Relaxed point defects in Y2Mo3O12 (Pbcn)

Each is one defect in a periodic cell, named by the atoms that it adds and removes. Nearby atoms may have rearranged, and its site needn't be the most stable one. Unless it was free, the lattice is the bulk crystal's, which may come from another functional.

Nb in place of one Mo atom (Mo11NbO48Y8, charge +1), loosely relaxed in r2SCAN:
68
Lattice="0 10.0194 0 0 0 10.1281 13.9813 0 0" pbc="T T T"
O 10.263 8.196 0.222
Y 5.278 7.518 0.292
Y 1.541 2.559 0.352
O 10.462 3.276 0.437
O 13.318 3.059 0.611
O 7.417 8.202 0.613
O 12.077 5.636 0.85
O 8.905 0.585 1.035
Mo 11.916 3.92 1.212
Mo 8.945 8.848 1.192
O 13.077 8.835 1.407
O 5.955 5.73 1.516
O 1.22 0.75 1.671
O 3.054 3.786 1.695
O 7.541 3.414 1.767
O 4.715 8.497 2.256
O 1.704 3.824 2.391
Mo 0.049 9.788 2.543
Mo 6.695 4.657 2.648
O 9.158 8.388 2.887
O 11.819 3.663 2.965
O 12.976 0.873 3.453
O 7.822 5.54 3.64
O 0.894 8.714 3.648
O 5.281 3.994 3.667
Nb 3.181 4.253 3.682
Mo 5.041 9.001 3.915
O 5.227 0.743 4.004
O 2.708 5.891 4.299
O 6.518 8.208 4.462
Y 12.14 2.424 4.804
Y 8.608 7.421 4.839
O 3.139 3.02 5.016
O 3.72 8.546 4.973
O 10.709 6.764 5.28
O 10.2 1.745 5.418
Y 1.741 7.583 5.411
Y 5.238 2.395 5.501
O 13.589 6.81 5.641
O 7.383 1.742 5.806
O 12.182 4.343 5.908
O 8.866 9.299 6.068
Mo 12.079 6.091 6.18
Mo 8.883 1.016 6.359
O 13.186 1.374 6.43
O 7.947 6.176 6.573
O 5.868 4.187 6.712
O 1.144 9.283 6.766
O 4.655 1.277 7.251
O 2.288 6.484 7.307
Mo 13.976 0.3 7.602
Mo 6.942 5.225 7.663
O 11.869 6.418 7.895
O 9.088 1.361 8.072
O 12.774 9.314 8.41
O 7.955 4.221 8.703
O 5.996 6.319 8.657
O 0.849 1.266 8.789
Mo 4.866 1.051 8.991
Mo 1.95 6.121 8.997
O 1.695 4.391 9.196
O 4.834 9.345 9.311
O 6.405 1.729 9.514
O 0.499 6.981 9.49
O 3.568 1.84 9.844
Y 12.347 7.57 9.807
Y 8.49 2.441 9.985
O 3.293 6.641 10.02

Nb in place of one Mo atom (Mo11NbO48Y8, charge +3), loosely relaxed in r2SCAN:
68
Lattice="0 10.0194 0 0 0 10.1281 13.9813 0 0" pbc="T T T"
Y 1.532 2.775 0.156
O 2.865 7.223 0.184
O 10.551 3.424 0.288
Y 5.434 7.552 0.418
O 10.437 8.401 0.479
O 13.398 3.223 0.587
O 7.484 8.272 0.728
O 0.304 8.428 0.85
O 2.001 0.561 1.039
O 8.901 0.756 0.962
O 12.101 5.741 1.024
Mo 11.929 3.993 1.212
Mo 8.992 9.05 1.282
O 7.662 3.809 1.429
Nb 1.964 8.413 1.613
O 5.708 5.9 1.843
O 4.114 8.636 2.139
O 1.971 3.584 2.192
O 1.937 0.429 2.356
Mo 6.858 4.801 2.636
O 11.737 3.543 2.916
O 9.133 8.76 3.008
O 1.562 7.721 3.213
O 8.054 5.761 3.505
O 5.973 3.774 3.758
Mo 4.778 8.919 3.867
Mo 1.764 3.668 3.961
O 6.34 8.183 4.038
O 4.921 0.602 4.168
O 0.265 2.84 4.374
O 1.684 5.323 4.555
O 3.106 2.882 4.774
Y 8.455 7.555 4.823
Y 12.096 2.727 4.972
O 3.666 8.235 5.014
O 10.16 1.745 5.289
Y 5.21 2.509 5.427
O 10.531 6.949 5.404
Y 1.564 7.404 5.422
O 7.316 1.858 5.796
O 13.383 6.975 5.869
O 11.894 4.525 6.13
O 8.685 9.397 6.072
Mo 8.832 1.119 6.288
Mo 11.838 6.287 6.369
O 12.967 1.287 6.467
O 7.493 6.398 6.513
O 1.064 9.314 6.585
O 5.575 4.271 6.768
O 4.602 1.41 7.347
O 2.536 6.652 7.354
Mo 13.967 0.311 7.541
Mo 6.669 5.328 7.645
O 9.12 1.511 7.981
O 11.56 6.636 8.07
O 7.839 4.343 8.506
O 12.929 9.291 8.513
O 0.908 1.359 8.652
O 5.705 6.281 8.815
Mo 4.888 1.103 9.045
Mo 2.032 6.217 8.955
O 0.335 6.446 9.054
O 2.35 4.516 9.209
O 4.89 9.389 9.367
O 6.417 1.796 9.505
Y 8.531 2.626 9.855
Y 12.372 7.591 9.898
O 3.586 1.838 10.067

Nb in place of one Mo atom (Mo11NbO48Y8, charge +2, atomic moments summing to 0.8 μB), loosely relaxed in r2SCAN:
68
Lattice="0 10.0194 0 0 0 10.1281 13.9813 0 0" pbc="T T T"
Y 1.666 2.695 0.201
O 2.786 7.24 0.212
O 10.642 3.342 0.257
Y 5.334 7.61 0.417
O 10.363 8.352 0.473
O 13.498 3.206 0.6
O 7.408 8.322 0.74
O 8.905 0.76 0.945
O 0.202 8.309 0.9
O 12.12 5.695 0.974
O 2.093 0.517 1.178
Mo 12.004 3.945 1.189
Mo 8.942 9.056 1.278
O 7.704 3.839 1.394
Nb 1.83 8.404 1.681
O 5.729 5.923 1.799
O 2.064 3.579 2.229
O 4.047 8.604 2.207
O 1.599 0.384 2.426
Mo 6.881 4.83 2.591
O 11.8 3.515 2.899
O 9.089 8.783 3.007
O 1.514 7.68 3.289
O 8.066 5.791 3.474
O 5.994 3.798 3.707
Mo 4.749 8.921 3.893
Mo 1.821 3.657 3.993
O 4.949 0.611 4.137
O 6.308 8.157 4.06
O 0.318 2.822 4.378
O 1.72 5.3 4.609
O 3.156 2.875 4.819
Y 8.422 7.568 4.821
Y 12.166 2.712 4.966
O 3.648 8.288 5.081
O 10.25 1.689 5.229
Y 5.283 2.513 5.39
O 10.515 6.949 5.358
Y 1.569 7.397 5.465
O 7.427 1.927 5.701
O 13.361 6.957 5.856
O 11.873 4.517 6.094
O 8.689 9.415 6.071
Mo 8.899 1.138 6.241
Mo 11.811 6.281 6.338
O 13.004 1.329 6.517
O 7.489 6.412 6.524
O 1.013 9.265 6.66
O 5.602 4.262 6.788
O 4.77 1.317 7.224
O 2.586 6.643 7.386
Mo 13.941 0.304 7.606
Mo 6.669 5.348 7.667
O 9.194 1.581 7.919
O 11.5 6.624 8.033
O 7.862 4.385 8.525
O 12.836 9.321 8.539
O 0.911 1.298 8.731
O 5.699 6.307 8.826
O 0.282 6.55 8.936
Mo 4.965 1.136 8.962
Mo 1.974 6.257 8.965
O 2.208 4.553 9.253
O 6.539 1.74 9.436
O 4.821 9.444 9.415
O 3.724 2.061 9.807
Y 8.57 2.637 9.828
Y 12.322 7.578 9.876

Nb in place of one Mo atom (Mo11NbO48Y8, atomic moments summing to 0.8 μB), loosely relaxed in r2SCAN:
68
Lattice="0 10.0194 0 0 0 10.1281 13.9813 0 0" pbc="T T T"
O 10.696 3.196 0.154
O 10.285 8.223 0.218
Y 1.646 2.526 0.287
Y 5.358 7.481 0.338
O 13.51 3.233 0.755
O 7.462 8.214 0.761
O 8.943 0.651 0.924
O 11.99 5.663 0.883
Mo 11.946 3.923 1.161
Mo 9.005 8.932 1.202
O 7.859 3.722 1.378
O 13.146 8.729 1.372
O 1.178 0.758 1.635
O 5.841 5.755 1.711
O 2.343 3.577 2.091
O 4.689 8.605 2.177
Mo 7.017 4.739 2.543
Mo 0.021 9.777 2.5
O 11.594 3.607 2.859
O 9.316 8.624 2.909
O 12.842 0.809 3.32
O 8.184 5.77 3.367
O 6.185 3.729 3.717
O 0.873 8.807 3.694
Nb 2.043 3.927 3.879
Mo 5.009 8.94 3.875
O 5.088 0.658 4.128
O 1.868 5.786 4.178
O 0.347 3.234 4.334
O 6.547 8.215 4.326
Y 12.244 2.481 4.698
Y 8.651 7.491 4.741
O 3.722 8.246 4.869
O 3.338 3.199 4.955
O 10.227 1.774 5.266
O 10.72 6.801 5.25
Y 5.341 2.503 5.403
Y 1.667 7.628 5.43
O 7.44 1.743 5.844
O 13.552 6.812 5.767
O 12.082 4.355 5.93
O 8.936 9.317 6.002
Mo 12.008 6.096 6.221
Mo 8.984 1.039 6.276
O 13.017 1.265 6.417
O 7.868 6.255 6.435
O 5.852 4.228 6.775
O 1.118 9.328 6.772
O 4.717 1.329 7.227
O 2.322 6.489 7.261
Mo 13.894 0.296 7.595
Mo 7.014 5.253 7.606
O 11.707 6.402 7.928
O 9.306 1.365 7.978
O 8.173 4.229 8.448
O 12.762 9.259 8.44
O 0.733 1.345 8.74
O 6.167 6.274 8.766
Mo 4.989 1.043 8.941
Mo 2.012 6.116 8.954
O 1.944 4.369 9.17
O 5.054 9.325 9.237
O 6.517 1.779 9.416
O 0.464 6.813 9.418
Y 8.632 2.489 9.807
Y 12.327 7.516 9.801
O 3.672 1.761 9.867
O 3.293 6.793 9.96

Nb in place of one Mo atom (Mo23NbO96Y16, charge -1), relaxed in r2SCAN:
136
Lattice="0 10.0194 10.1281 0 10.0194 -10.1281 -13.9813 10.0194 0" pbc="T T T"
O -6.142 13.762 -8.764
O -12.863 20.775 -8.463
O -8.156 15.801 -8.439
O -9.285 18.651 -7.962
Mo -0.032 9.743 -7.604
Mo -6.988 14.78 -7.605
O -2.341 13.642 -7.268
O -1.208 10.752 -6.773
O -5.823 15.805 -6.771
O -7.838 13.769 -6.44
O -13.144 18.755 -6.441
Mo -8.99 18.956 -6.25
O -12.032 15.694 -5.971
O -7.449 18.235 -5.797
O -13.589 23.24 -5.839
Y -1.586 12.546 -5.424
Y -5.338 17.536 -5.399
O -10.68 13.248 -5.276
O -10.28 18.248 -5.275
O -3.692 11.822 -4.861
O -3.305 16.83 -4.867
Y -8.627 12.541 -4.741
Y -12.334 17.557 -4.748
O -6.514 11.836 -4.355
O -0.462 6.805 -4.343
O -5.028 9.372 -4.177
O -1.974 14.383 -4.158
O -5.044 19.384 -4.174
Mo -2.004 6.094 -3.889
Mo -4.971 11.114 -3.897
Mo -2.021 16.118 -3.884
O -0.864 11.284 -3.686
O -6.146 16.316 -3.699
O -8.157 14.277 -3.371
O -12.821 19.273 -3.37
O -9.274 11.406 -2.914
O -11.681 16.427 -2.914
O -9.267 21.416 -2.87
Mo -0.007 10.279 -2.533
Mo -6.991 15.3 -2.535
O -2.303 6.408 -2.181
O -4.68 11.424 -2.183
O -2.323 16.424 -2.172
O -1.173 9.254 -1.698
O -5.825 14.276 -1.702
O -13.125 11.297 -1.383
O -7.838 16.313 -1.372
O -13.14 21.315 -1.368
Mo -8.984 11.091 -1.203
Mo -11.979 16.104 -1.206
Mo -8.984 21.112 -1.165
Mo -11.977 26.135 -1.175
O -12.042 14.368 -0.96
O -8.922 9.351 -0.921
O -8.929 19.372 -0.887
O -12.028 24.393 -0.901
O -7.445 11.816 -0.74
O -13.523 16.82 -0.747
O -7.446 21.836 -0.709
O -13.524 26.84 -0.72
Y -1.641 7.525 -0.33
Y -5.338 12.537 -0.343
Y -1.653 17.551 -0.348
Y -5.335 22.556 -0.338
O -10.274 11.79 -0.245
O -10.688 16.813 -0.231
O -10.279 21.827 -0.198
O -10.689 26.847 -0.198
O -3.301 3.228 0.178
O -3.699 8.238 0.196
O -3.287 13.237 0.204
O -3.71 18.249 0.19
Y -8.644 7.514 0.321
Y -8.654 17.518 0.341
Y -12.328 22.543 0.316
Y -12.317 12.545 0.364
O -0.482 3.229 0.705
O -6.526 8.23 0.716
O -0.458 13.247 0.721
O -6.534 18.246 0.718
O -1.968 5.686 0.89
O -5.045 10.686 0.891
O -1.954 15.693 0.894
O -5.046 20.701 0.892
Mo -2.02 3.942 1.163
Mo -4.985 8.947 1.169
Mo -2.003 13.956 1.177
Mo -4.991 18.961 1.167
O -0.85 8.76 1.361
O -6.115 13.761 1.359
O -0.884 18.73 1.377
O -8.132 15.799 1.696
O -12.817 20.826 1.689
O -11.599 13.628 2.052
O -9.287 18.66 2.175
O -11.679 23.662 2.171
Mo -0.008 9.787 2.522
Mo -6.96 14.777 2.527
O -4.691 8.636 2.878
O -2.293 13.65 2.888
O -4.692 18.651 2.876
O -1.183 10.811 3.348
O -5.798 15.808 3.362
O -7.788 13.76 3.691
O -13.146 18.813 3.694
Nb -11.951 13.983 3.846
Mo -8.983 18.987 3.883
Mo -11.972 23.975 3.881
O -12.023 15.823 4.114
O -8.918 20.73 4.142
O -8.918 10.667 4.159
O -7.442 18.265 4.34
O -13.513 23.259 4.336
Y -1.646 12.518 4.739
Y -5.337 17.541 4.73
O -10.629 13.241 4.928
O -10.264 18.308 4.872
O -3.699 11.822 5.259
O -3.288 16.824 5.262
Y -8.688 12.559 5.385
Y -12.326 17.515 5.354
O -0.484 6.823 5.805
O -6.518 11.819 5.785
O -1.947 14.374 5.963
Mo -4.985 11.106 6.235
O -0.845 11.306 6.424
O -6.125 16.321 6.434
O -8.126 14.276 6.773
O -12.812 19.285 6.761
O -11.681 16.435 7.254
Mo -6.969 15.302 7.6
Mo -13.974 20.305 7.591
O -4.691 11.415 7.947
O -1.162 9.261 8.434
O -5.803 14.279 8.438
O -7.825 16.316 8.762

P in place of one Mo atom (Mo11O48PY8, charge -1), loosely relaxed in r2SCAN:
68
Lattice="0 10.0194 0 0 0 10.1281 13.9813 0 0" pbc="T T T"
O 10.29 8.232 0.157
O 10.663 3.211 0.261
Y 5.316 7.583 0.286
Y 1.69 2.495 0.574
O 13.502 3.135 0.638
O 7.455 8.26 0.625
O 8.943 0.682 0.81
O 12.073 5.628 0.926
Mo 8.995 8.964 1.102
Mo 12.01 3.883 1.193
O 7.827 3.789 1.332
O 13.084 8.678 1.448
O 5.837 5.846 1.625
O 1.187 0.625 1.742
O 4.686 8.676 2.157
O 2.11 3.567 2.424
Mo 6.97 4.809 2.489
Mo 0.017 9.652 2.605
O 9.263 8.646 2.815
O 11.809 3.538 2.904
O 8.124 5.829 3.351
O 12.888 0.679 3.486
O 6.087 3.802 3.626
O 0.863 8.581 3.715
P 1.945 3.862 3.935
Mo 4.94 8.933 3.887
O 4.941 0.641 4.237
O 1.891 5.389 4.199
O 6.503 8.252 4.325
O 0.619 3.226 4.418
O 3.147 3.266 4.709
Y 8.633 7.583 4.708
Y 12.6 2.507 4.806
O 3.68 8.122 4.812
O 10.348 1.911 5.244
Y 5.121 2.631 5.297
O 10.645 6.797 5.289
Y 1.67 7.226 5.329
O 7.444 1.964 5.619
O 13.476 6.806 5.814
O 8.9 9.504 5.814
O 12.026 4.352 5.996
Mo 8.97 1.235 6.111
Mo 11.941 6.087 6.265
O 7.803 6.369 6.402
O 13.314 1.237 6.517
O 5.779 4.331 6.68
O 1.247 9.099 6.796
O 4.644 1.555 7.258
O 2.294 6.248 7.269
Mo 6.938 5.338 7.539
Mo 0.17 0.173 7.662
O 9.204 1.519 7.846
O 11.646 6.403 7.977
O 8.096 4.319 8.399
O 12.933 9.215 8.503
O 6.084 6.357 8.695
O 1.043 1.147 8.847
Mo 4.959 1.164 8.948
Mo 2.017 6.022 8.994
O 5.005 9.431 9.178
O 6.523 1.834 9.394
O 2.012 4.307 9.373
O 0.461 6.72 9.424
Y 8.63 2.571 9.74
Y 12.365 7.498 9.821
O 3.292 6.826 9.916
O 3.734 1.85 10.008

P in place of one Mo atom (Mo11O48PY8, charge +1, atomic moments summing to 1.7 μB), loosely relaxed in r2SCAN:
68
Lattice="0 10.0194 0 0 0 10.1281 13.9813 0 0" pbc="T T T"
O 10.31 8.235 0.183
O 10.67 3.223 0.264
Y 5.358 7.582 0.281
Y 1.647 2.436 0.374
O 13.512 3.142 0.637
O 7.477 8.245 0.654
O 8.951 0.676 0.848
O 12.092 5.638 0.894
Mo 9.012 8.958 1.135
Mo 12.015 3.902 1.176
O 7.795 3.772 1.361
O 13.142 8.762 1.39
O 5.808 5.834 1.648
O 1.254 0.69 1.733
O 4.706 8.679 2.158
O 1.977 3.564 2.477
Mo 6.933 4.79 2.51
Mo 0.076 9.695 2.566
O 9.283 8.637 2.848
O 11.83 3.576 2.903
O 8.09 5.797 3.376
O 12.963 0.735 3.463
O 6.024 3.781 3.644
O 0.91 8.606 3.671
Mo 4.95 8.939 3.88
P 1.942 3.872 3.977
O 4.888 0.654 4.244
O 1.913 5.363 4.274
O 6.523 8.303 4.324
O 0.623 3.214 4.39
O 3.132 3.304 4.729
Y 8.64 7.536 4.707
Y 12.338 2.445 4.777
O 3.703 8.078 4.796
O 10.284 1.822 5.258
O 10.673 6.766 5.278
Y 5.284 2.563 5.364
Y 1.678 7.423 5.422
O 7.401 1.841 5.675
O 13.52 6.794 5.704
O 8.894 9.416 5.915
O 12.099 4.33 5.952
Mo 8.937 1.134 6.183
Mo 11.993 6.076 6.216
O 7.823 6.353 6.421
O 13.249 1.285 6.459
O 5.809 4.302 6.687
O 1.204 9.176 6.743
O 4.628 1.537 7.259
O 2.29 6.293 7.264
Mo 0.089 0.221 7.605
Mo 6.964 5.32 7.558
O 9.184 1.454 7.893
O 11.753 6.41 7.927
O 8.114 4.294 8.412
O 12.877 9.254 8.439
O 6.1 6.332 8.71
O 0.979 1.199 8.774
Mo 4.961 1.149 8.951
Mo 2.028 6.068 9
O 5.017 9.423 9.173
O 6.516 1.829 9.391
O 2.009 4.348 9.404
O 0.489 6.793 9.436
Y 8.616 2.558 9.788
Y 12.354 7.516 9.811
O 3.305 6.853 9.915
O 3.716 1.826 10.005

P in place of one Mo atom (Mo11O48PY8, atomic moments summing to 0.9 μB), loosely relaxed in r2SCAN:
68
Lattice="0 10.0194 0 0 0 10.1281 13.9813 0 0" pbc="T T T"
O 10.671 3.218 0.245
O 10.304 8.229 0.174
Y 5.345 7.584 0.287
Y 1.658 2.454 0.448
O 13.505 3.135 0.63
O 7.47 8.264 0.642
O 8.966 0.685 0.826
O 12.084 5.63 0.911
Mo 9.011 8.968 1.12
Mo 12.01 3.888 1.178
O 7.818 3.793 1.34
O 13.102 8.728 1.423
O 5.821 5.844 1.644
O 1.219 0.654 1.727
O 4.694 8.699 2.143
O 2.014 3.556 2.482
Mo 6.957 4.803 2.5
Mo 0.046 9.677 2.584
O 9.282 8.649 2.834
O 11.809 3.545 2.898
O 8.111 5.817 3.367
O 12.944 0.728 3.48
O 6.069 3.788 3.63
O 0.888 8.599 3.69
Mo 4.947 8.937 3.873
P 2 3.868 3.987
O 4.917 0.639 4.246
O 1.858 5.362 4.252
O 6.516 8.273 4.303
O 0.645 3.245 4.4
O 3.162 3.251 4.722
Y 8.636 7.563 4.705
Y 12.405 2.472 4.794
O 3.692 8.091 4.79
O 10.298 1.89 5.246
Y 5.181 2.608 5.323
O 10.668 6.791 5.283
Y 1.679 7.344 5.386
O 7.403 1.92 5.644
O 13.5 6.823 5.775
O 8.877 9.477 5.858
O 12.094 4.351 5.964
Mo 8.93 1.2 6.141
Mo 11.974 6.092 6.242
O 7.818 6.375 6.413
O 13.259 1.267 6.484
O 5.8 4.329 6.678
O 1.216 9.154 6.755
O 4.645 1.554 7.269
O 2.291 6.285 7.28
Mo 6.955 5.337 7.546
Mo 0.114 0.206 7.625
O 9.172 1.494 7.864
O 11.694 6.406 7.955
O 8.109 4.313 8.403
O 12.899 9.237 8.466
O 6.097 6.351 8.703
O 0.994 1.188 8.8
Mo 4.961 1.152 8.955
Mo 2.025 6.052 9.009
O 5.008 9.421 9.167
O 6.517 1.825 9.412
O 2.014 4.333 9.404
O 0.479 6.767 9.443
Y 8.62 2.572 9.765
Y 12.356 7.504 9.82
O 3.3 6.842 9.929
O 3.715 1.82 10.011

As in place of one Mo atom (AsMo11O48Y8, charge -1), loosely relaxed in r2SCAN:
68
Lattice="0 10.0194 0 0 0 10.1281 13.9813 0 0" pbc="T T T"
O 10.671 3.207 0.21
O 10.282 8.225 0.178
Y 5.323 7.531 0.322
Y 1.669 2.506 0.468
O 13.496 3.183 0.684
O 7.454 8.234 0.688
O 8.938 0.665 0.853
O 12.026 5.647 0.915
Mo 8.997 8.946 1.143
Mo 11.973 3.903 1.184
O 7.857 3.761 1.349
O 13.093 8.679 1.424
O 1.145 0.678 1.701
O 5.854 5.806 1.666
O 2.239 3.596 2.246
O 4.679 8.635 2.174
Mo 7.012 4.782 2.513
Mo 13.968 9.699 2.57
O 11.7 3.567 2.886
O 9.289 8.636 2.853
O 12.819 0.713 3.414
O 8.174 5.812 3.352
O 6.163 3.776 3.674
O 0.837 8.676 3.72
As 1.988 3.908 3.893
Mo 4.969 8.936 3.891
O 5.048 0.651 4.18
O 1.931 5.579 4.176
O 6.511 8.212 4.337
O 0.51 3.218 4.359
Y 8.639 7.553 4.727
Y 12.506 2.518 4.758
O 3.255 3.236 4.799
O 3.687 8.22 4.858
O 10.32 1.878 5.246
Y 5.21 2.583 5.335
O 10.665 6.811 5.283
Y 1.657 7.358 5.349
O 7.456 1.908 5.693
O 13.488 6.804 5.835
O 8.917 9.455 5.865
O 12.006 4.356 5.988
Mo 8.988 1.182 6.16
Mo 11.945 6.09 6.268
O 7.82 6.33 6.42
O 13.2 1.246 6.479
O 5.807 4.285 6.734
O 1.19 9.175 6.775
O 4.688 1.438 7.236
O 2.306 6.363 7.273
Mo 0.074 0.213 7.631
Mo 6.967 5.305 7.573
O 9.255 1.469 7.887
O 11.636 6.398 7.978
O 8.129 4.286 8.422
O 12.868 9.225 8.478
O 6.118 6.322 8.735
O 0.932 1.207 8.805
Mo 4.976 1.102 8.94
Mo 2.011 6.05 8.978
O 5.038 9.376 9.208
O 1.974 4.316 9.261
O 6.52 1.811 9.406
O 0.459 6.749 9.428
Y 8.633 2.534 9.76
Y 12.35 7.502 9.812
O 3.706 1.801 9.935
O 3.293 6.796 9.941

As in place of one Mo atom (AsMo11O48Y8, charge +1, atomic moments summing to 1.7 μB), loosely relaxed in r2SCAN:
68
Lattice="0 10.0194 0 0 0 10.1281 13.9813 0 0" pbc="T T T"
O 10.677 3.212 0.227
O 10.299 8.231 0.202
Y 1.648 2.478 0.337
Y 5.353 7.539 0.301
O 13.509 3.182 0.685
O 7.468 8.224 0.705
O 8.94 0.662 0.886
O 12.054 5.652 0.895
Mo 11.987 3.915 1.174
Mo 9.006 8.943 1.169
O 7.826 3.748 1.368
O 13.136 8.754 1.385
O 1.214 0.726 1.691
O 5.821 5.795 1.67
O 4.705 8.636 2.167
O 2.133 3.581 2.276
Mo 6.97 4.766 2.522
Mo 0.048 9.734 2.542
O 11.731 3.596 2.893
O 9.297 8.626 2.878
O 12.903 0.775 3.401
O 8.127 5.785 3.372
O 6.09 3.76 3.675
O 0.89 8.696 3.683
As 1.989 3.911 3.927
Mo 4.98 8.934 3.879
O 4.987 0.653 4.187
O 1.887 5.575 4.205
O 6.534 8.253 4.332
O 0.491 3.229 4.371
Y 8.643 7.516 4.728
Y 12.319 2.473 4.752
O 3.235 3.254 4.841
O 3.705 8.163 4.831
O 10.269 1.819 5.258
O 10.69 6.782 5.271
Y 5.291 2.534 5.376
Y 1.671 7.487 5.411
O 7.417 1.81 5.723
O 13.526 6.805 5.745
O 8.91 9.389 5.935
O 12.093 4.343 5.957
Mo 8.957 1.108 6.208
Mo 11.991 6.089 6.23
O 13.163 1.272 6.443
O 7.841 6.296 6.427
O 5.83 4.251 6.735
O 1.174 9.224 6.75
O 4.666 1.431 7.236
O 2.299 6.391 7.269
Mo 0.03 0.241 7.599
Mo 6.987 5.279 7.582
O 9.229 1.424 7.917
O 11.719 6.41 7.937
O 8.145 4.258 8.432
O 12.844 9.249 8.443
O 6.129 6.292 8.74
O 0.895 1.243 8.76
Mo 4.973 1.104 8.942
Mo 2.016 6.092 8.984
O 5.033 9.383 9.207
O 1.974 4.354 9.293
O 6.516 1.811 9.397
O 0.475 6.806 9.437
Y 8.623 2.519 9.796
Y 12.342 7.516 9.812
O 3.699 1.81 9.937
O 3.3 6.82 9.943

As in place of one Mo atom (AsMo11O48Y8, atomic moments summing to 0.8 μB), loosely relaxed in r2SCAN:
68
Lattice="0 10.0194 0 0 0 10.1281 13.9813 0 0" pbc="T T T"
O 10.676 3.209 0.203
O 10.292 8.225 0.193
Y 5.349 7.535 0.308
Y 1.65 2.484 0.38
O 13.499 3.174 0.693
O 7.463 8.244 0.696
O 8.955 0.669 0.871
O 12.039 5.643 0.907
Mo 11.973 3.901 1.176
Mo 9.006 8.951 1.157
O 7.84 3.758 1.353
O 13.117 8.722 1.409
O 1.205 0.688 1.684
O 5.837 5.804 1.67
O 4.691 8.644 2.161
O 2.178 3.57 2.277
Mo 6.992 4.775 2.515
Mo 0.038 9.716 2.548
O 11.693 3.566 2.885
O 9.296 8.638 2.868
O 12.911 0.771 3.412
O 8.156 5.796 3.358
O 6.133 3.765 3.67
O 0.883 8.681 3.691
As 2.03 3.899 3.925
Mo 4.976 8.935 3.875
O 5.008 0.648 4.183
O 1.861 5.564 4.206
O 6.525 8.235 4.318
O 0.492 3.276 4.367
Y 8.637 7.527 4.719
Y 12.346 2.481 4.756
O 3.253 3.238 4.846
O 3.697 8.176 4.832
O 10.28 1.827 5.255
O 10.686 6.794 5.271
Y 5.268 2.556 5.356
Y 1.671 7.465 5.411
O 7.426 1.833 5.722
O 13.515 6.818 5.773
O 8.909 9.4 5.918
O 12.087 4.353 5.953
Mo 8.96 1.121 6.197
Mo 11.983 6.095 6.238
O 7.84 6.314 6.422
O 13.155 1.261 6.46
O 5.826 4.272 6.725
O 1.172 9.22 6.757
O 4.68 1.437 7.237
O 2.301 6.385 7.279
Mo 0.03 0.237 7.614
Mo 6.981 5.293 7.574
O 9.236 1.427 7.911
O 11.693 6.404 7.947
O 8.137 4.27 8.423
O 12.849 9.236 8.46
O 6.124 6.309 8.731
O 0.888 1.241 8.78
Mo 4.972 1.101 8.941
Mo 2.015 6.079 8.991
O 5.025 9.376 9.199
O 1.977 4.343 9.292
O 6.515 1.803 9.408
O 0.467 6.782 9.442
Y 8.622 2.53 9.78
Y 12.341 7.504 9.818
O 3.695 1.805 9.933
O 3.294 6.816 9.953

Pd in place of one Y atom (Mo12O48PdY7, charge -1), loosely relaxed in r2SCAN:
68
Lattice="0 10.0194 0 0 0 10.1281 13.9813 0 0" pbc="T T T"
O 10.302 8.248 0.149
Y 5.288 7.471 0.265
Pd 1.567 2.515 0.392
O 10.37 3.458 0.422
O 7.443 8.196 0.66
O 13.126 3.238 0.756
O 8.926 0.632 0.881
O 11.97 5.82 1.084
Mo 8.988 8.909 1.123
O 7.614 3.669 1.275
Mo 11.76 4.06 1.356
O 13.272 8.849 1.442
O 1.238 0.972 1.656
O 5.765 5.802 1.733
O 2.082 3.669 1.977
O 4.635 8.557 2.153
Mo 6.94 4.737 2.496
Mo 0.162 9.912 2.553
O 9.297 8.578 2.829
O 11.611 3.675 3.099
O 8.195 5.733 3.256
O 12.97 0.845 3.46
O 6.154 3.761 3.725
Mo 1.966 3.99 3.716
O 1.074 8.919 3.706
Mo 4.977 8.877 3.851
O 5.034 0.596 4.125
O 1.93 5.731 4.058
O 0.484 3.273 4.332
O 6.546 8.192 4.253
O 3.326 3.25 4.575
Y 8.64 7.456 4.668
Y 12.393 2.535 4.847
O 3.75 8.144 4.889
O 10.317 1.771 5.268
O 10.66 6.78 5.334
Y 5.284 2.468 5.357
Y 1.671 7.545 5.439
O 13.5 6.925 5.699
O 7.46 1.796 5.754
O 8.92 9.343 5.893
O 12.122 4.413 6.087
Mo 8.999 1.062 6.207
O 7.784 6.235 6.346
Mo 12.018 6.163 6.278
O 13.29 1.364 6.601
O 5.751 4.224 6.713
O 1.297 9.298 6.875
O 4.6 1.381 7.146
O 2.111 6.204 7.254
Mo 6.951 5.221 7.527
Mo 0.191 0.356 7.762
O 9.331 1.364 7.909
O 11.8 6.562 7.978
O 8.119 4.174 8.323
O 13.024 9.344 8.615
O 6.159 6.231 8.732
Mo 5.006 0.973 8.844
O 1.053 1.36 8.931
Mo 1.947 5.84 8.989
O 4.92 9.224 9.125
O 6.643 1.559 9.196
O 1.846 4.102 9.288
O 0.473 6.626 9.55
Y 8.58 2.474 9.753
O 3.948 1.758 9.916
O 3.313 6.535 9.869
Y 12.426 7.56 9.93
